Relaxed point defects in La19Ir4In17 (P4/m)

Each is one defect in a periodic cell, named by the atoms that it adds and removes. Nearby atoms may have rearranged, and its site needn't be the most stable one. Unless it was free, the lattice is the bulk crystal's, which may come from another functional.

One In vacancy (In67Ir16La76), relaxed in r2SCAN:
159
Lattice="0 0 15.6808 0 17.2601 0 -17.2601 17.2601 15.6808" pbc="T T T"
Ir -1.145 3.248 1.96
In -0.854 11.728 1.96
La -1.821 5.133 3.921
La -0.001 8.647 3.925
La -3.278 10.507 3.942
La -1.192 14.698 3.934
La -2.509 18.45 3.914
Ir -1.118 3.173 5.871
In -2.814 7.796 5.896
In -5.79 9.206 5.872
In -0.858 11.769 5.918
In -3.635 13.2 5.908
Ir -3.122 16.13 5.885
In -5.456 18.123 5.873
In -4.066 20.895 5.882
La -1.787 5.085 7.844
La -5.286 6.468 7.832
La -0.004 8.621 7.841
La -6.472 11.973 7.828
La -5.118 15.47 7.835
La -2.524 18.452 7.839
La -6.785 20.514 7.828
La -3.286 10.493 7.857
La -1.187 14.734 7.859
La -8.62 17.252 7.865
Ir -1.133 3.071 9.8
In -2.814 7.784 9.8
In -5.808 9.197 9.8
In -9.198 11.466 9.801
In -0.861 11.777 9.801
In -3.65 13.202 9.801
In -7.772 14.443 9.801
Ir -3.195 16.117 9.8
In -5.469 18.128 9.8
In -9.472 20.068 9.8
In -4.075 20.905 9.8
In -8.048 23.055 9.8
La -3.286 10.493 11.744
La -10.475 13.982 11.737
La -1.187 14.734 11.742
La -8.62 17.252 11.736
La -1.787 5.085 11.757
La -5.286 6.468 11.769
La -8.645 8.646 11.783
La -0.004 8.621 11.76
La -6.472 11.973 11.772
La -5.118 15.471 11.766
La -2.524 18.452 11.762
La -12.152 19.075 11.771
La -6.785 20.514 11.773
La -10.778 22.531 11.764
La -11.967 28.024 11.763
In -11.748 16.396 13.633
Ir -1.117 3.173 13.73
In -2.814 7.796 13.705
In -5.79 9.206 13.729
In -0.859 11.769 13.683
In -3.636 13.2 13.693
In -13.166 13.592 13.705
In -7.813 14.435 13.749
Ir -3.122 16.129 13.716
In -5.457 18.122 13.728
In -4.067 20.894 13.719
In -8.067 23.049 13.73
In -11.472 25.295 13.745
In -14.448 26.722 13.724
In -9.21 11.539 13.77
Ir -14.075 18.379 13.754
In -9.498 20.049 13.757
In -13.573 21.293 13.805
La -8.478 17.323 15.611
La -1.822 5.133 15.68
La -5.292 6.466 15.681
La -0.001 8.647 15.676
La -8.631 8.656 15.695
La -3.278 10.507 15.659
La -6.469 12.002 15.703
La -10.542 14.141 15.739
La -1.192 14.698 15.667
La -5.076 15.458 15.685
La -14.679 16.019 15.675
La -2.51 18.45 15.687
La -16.098 19.823 15.675
La -6.758 20.54 15.691
La -10.784 22.503 15.691
La -13.998 24.034 15.698
La -11.967 28.039 15.679
La -15.483 29.43 15.657
La -12.218 18.882 15.767
In -2.828 7.813 17.641
In -5.776 9.209 17.641
In -9.235 11.576 17.641
In -3.616 13.186 17.641
In -13.213 13.565 17.64
In -7.819 14.52 17.641
Ir -3.173 16.143 17.641
In -17.154 17.159 17.641
In -5.448 18.121 17.641
Ir -14.469 18.571 17.641
In -9.501 19.997 17.641
In -4.064 20.891 17.641
In -13.571 21.321 17.641
In -16.409 22.753 17.641
In -8.065 23.055 17.641
In -11.468 25.304 17.641
In -14.453 26.748 17.641
Ir -16.065 31.497 17.641
La -10.542 14.142 19.542
La -12.218 18.883 19.515
La -5.292 6.466 19.601
La -8.631 8.656 19.587
La -6.469 12.002 19.579
La -5.076 15.458 19.597
La -14.679 16.019 19.607
La -16.098 19.824 19.607
La -6.758 20.54 19.591
La -10.784 22.503 19.591
La -13.998 24.034 19.584
La -11.967 28.039 19.602
La -15.482 29.431 19.624
La -8.478 17.323 19.671
In -9.211 11.539 21.511
In -7.813 14.435 21.532
Ir -14.076 18.38 21.528
In -9.499 20.049 21.525
In -13.573 21.293 21.478
In -16.404 22.753 21.546
In -11.472 25.295 21.536
In -13.166 13.592 21.577
In -11.748 16.396 21.648
In -17.226 17.23 21.56
In -8.067 23.049 21.551
In -14.448 26.723 21.558
Ir -16.115 31.396 21.565
La -8.645 8.646 23.498
La -10.475 13.982 23.545
La -14.698 16.046 23.532
La -12.152 19.075 23.511
La -16.036 19.82 23.499
La -10.778 22.531 23.518
La -13.974 23.993 23.492
La -11.967 28.024 23.519
La -15.451 29.397 23.527
In -13.181 13.591 25.481
In -11.771 16.422 25.482
In -17.195 17.344 25.481
Ir -14.118 18.34 25.481
In -13.607 21.323 25.481
In -16.393 22.758 25.481
In -11.475 25.297 25.481
In -14.444 26.691 25.481
Ir -16.148 31.305 25.481
La -14.699 16.046 27.43
La -15.451 29.397 27.435
La -16.036 19.82 27.463
La -13.974 23.992 27.471
In -17.227 17.231 29.403
In -16.404 22.753 29.418
Ir -16.115 31.395 29.397
